Relaxed structures: Fm-3m MgO(100) on P-3m1 CaMg2Sb2(10-11)

9 cells of MgO(100) on 2 of CaMg2Sb2(10-11), with [011] along [2-1-1-3]; the film is strained by +3.4% and −2.5% in the plane and +0.1% along its normal. The learned potential PET-MAD placed the film on the substrate, for up to three pairs of terminations. DFT then relaxed up to 6 Å on each side of the interface, with the rest of the substrate held and the rest of the film rigid, and the same atoms of each slab alone.

The strained slab of Fm-3m MgO(100) alone (81 Mg and 81 O atoms), relaxed in r2SCAN+rVV10:
162
Lattice="2.3259 8.547 0 -9.3036 0 0 0 0 30.24" pbc="T T F"
O -2.581 0.051 6.713
O -5.424 1 6.713
O -8.267 1.95 6.713
O -1.806 2.9 6.713
O -4.649 3.849 6.713
O -7.491 4.799 6.713
O -1.03 5.749 6.713
O -3.873 6.698 6.713
O -6.716 7.648 6.713
Mg -7.233 0.051 6.754
Mg -0.772 1 6.754
Mg -3.615 1.95 6.754
Mg -6.458 2.9 6.754
Mg 0.003 3.849 6.754
Mg -2.839 4.799 6.754
Mg -5.682 5.749 6.754
Mg 0.778 6.698 6.754
Mg -2.064 7.648 6.754
O -7.233 0.051 8.836
Mg -2.581 0.051 8.829
Mg -5.424 1 8.829
O -0.772 1 8.836
Mg -8.267 1.95 8.829
O -3.615 1.95 8.836
O -6.457 2.9 8.836
Mg -1.806 2.9 8.829
Mg -4.649 3.849 8.829
O 0.003 3.849 8.836
Mg -7.491 4.799 8.829
O -2.84 4.799 8.836
O -5.682 5.749 8.836
Mg -1.03 5.749 8.829
Mg -3.873 6.698 8.829
O 0.779 6.698 8.836
Mg -6.716 7.648 8.829
O -2.064 7.648 8.836
Mg -7.233 0.051 10.93
O -2.581 0.051 10.93
O -5.424 1 10.93
Mg -0.772 1 10.93
O -8.267 1.95 10.93
Mg -3.615 1.95 10.93
Mg -6.457 2.9 10.93
O -1.806 2.9 10.93
O -4.648 3.849 10.93
Mg 0.003 3.849 10.93
O -7.491 4.799 10.93
Mg -2.839 4.799 10.93
Mg -5.682 5.749 10.93
O -1.03 5.749 10.93
O -3.873 6.698 10.93
Mg 0.779 6.698 10.93
O -6.716 7.648 10.93
Mg -2.064 7.648 10.93
O -7.233 0.051 13.027
Mg -2.581 0.051 13.027
Mg -5.424 1 13.027
O -0.772 1 13.027
Mg -8.266 1.95 13.027
O -3.615 1.95 13.027
O -6.457 2.9 13.027
Mg -1.805 2.9 13.027
Mg -4.648 3.849 13.027
O 0.004 3.849 13.027
Mg -7.491 4.799 13.027
O -2.839 4.799 13.027
O -5.682 5.748 13.027
Mg -1.03 5.748 13.027
Mg -3.873 6.698 13.027
O 0.779 6.698 13.027
Mg -6.716 7.648 13.027
O -2.064 7.648 13.027
Mg -7.233 0.051 15.12
O -2.581 0.051 15.12
O -5.424 1 15.12
Mg -0.772 1 15.12
O -8.266 1.95 15.12
Mg -3.615 1.95 15.12
Mg -6.457 2.9 15.12
O -1.805 2.9 15.12
O -4.648 3.849 15.12
Mg 0.004 3.849 15.12
O -7.491 4.799 15.12
Mg -2.839 4.799 15.12
Mg -5.682 5.748 15.12
O -1.03 5.748 15.12
O -3.873 6.698 15.12
Mg 0.779 6.698 15.12
O -6.716 7.648 15.12
Mg -2.064 7.648 15.12
O -7.233 0.051 17.214
Mg -2.581 0.051 17.214
Mg -5.424 1 17.214
O -0.772 1 17.214
Mg -8.266 1.95 17.214
O -3.615 1.95 17.214
O -6.457 2.9 17.214
Mg -1.805 2.9 17.214
Mg -4.648 3.849 17.214
O 0.004 3.849 17.214
Mg -7.491 4.799 17.214
O -2.839 4.799 17.214
O -5.682 5.748 17.214
Mg -1.03 5.748 17.214
Mg -3.873 6.698 17.214
O 0.779 6.698 17.214
Mg -6.716 7.648 17.214
O -2.064 7.648 17.214
Mg -7.235 0.052 19.31
O -2.582 0.05 19.293
O -5.425 1 19.293
Mg -0.774 1.002 19.31
O -8.268 1.949 19.293
Mg -3.617 1.952 19.31
Mg -6.459 2.901 19.31
O -1.807 2.899 19.293
O -4.649 3.849 19.293
Mg 0.001 3.851 19.31
O -7.492 4.798 19.293
Mg -2.841 4.801 19.31
O -1.031 5.748 19.293
Mg -5.684 5.75 19.31
O -3.874 6.698 19.293
Mg 0.777 6.7 19.31
O -6.717 7.647 19.293
Mg -2.066 7.65 19.31
O -7.235 0.051 21.382
Mg -2.583 0.052 21.402
Mg -5.426 1.001 21.402
O -0.774 1 21.382
O -3.617 1.95 21.382
Mg -8.269 1.951 21.402
O -6.46 2.9 21.382
Mg -1.808 2.901 21.402
O 0.001 3.849 21.382
Mg -4.651 3.85 21.402
Mg -7.494 4.8 21.402
O -2.842 4.799 21.382
O -5.684 5.749 21.382
Mg -1.033 5.75 21.402
Mg -3.876 6.699 21.402
O 0.776 6.698 21.382
Mg -6.718 7.649 21.402
O -2.067 7.648 21.382
Mg -7.235 0.052 23.485
O -2.583 0.051 23.502
O -5.425 1.001 23.502
Mg -0.774 1.002 23.485
O -8.268 1.951 23.502
Mg -3.617 1.952 23.485
Mg -6.46 2.901 23.485
O -1.807 2.901 23.502
O -4.65 3.85 23.502
Mg 0.001 3.851 23.485
O -7.493 4.8 23.502
Mg -2.842 4.801 23.485
O -1.032 5.75 23.502
Mg -5.684 5.75 23.485
O -3.875 6.699 23.502
Mg 0.776 6.7 23.485
O -6.717 7.649 23.502
Mg -2.066 7.65 23.485
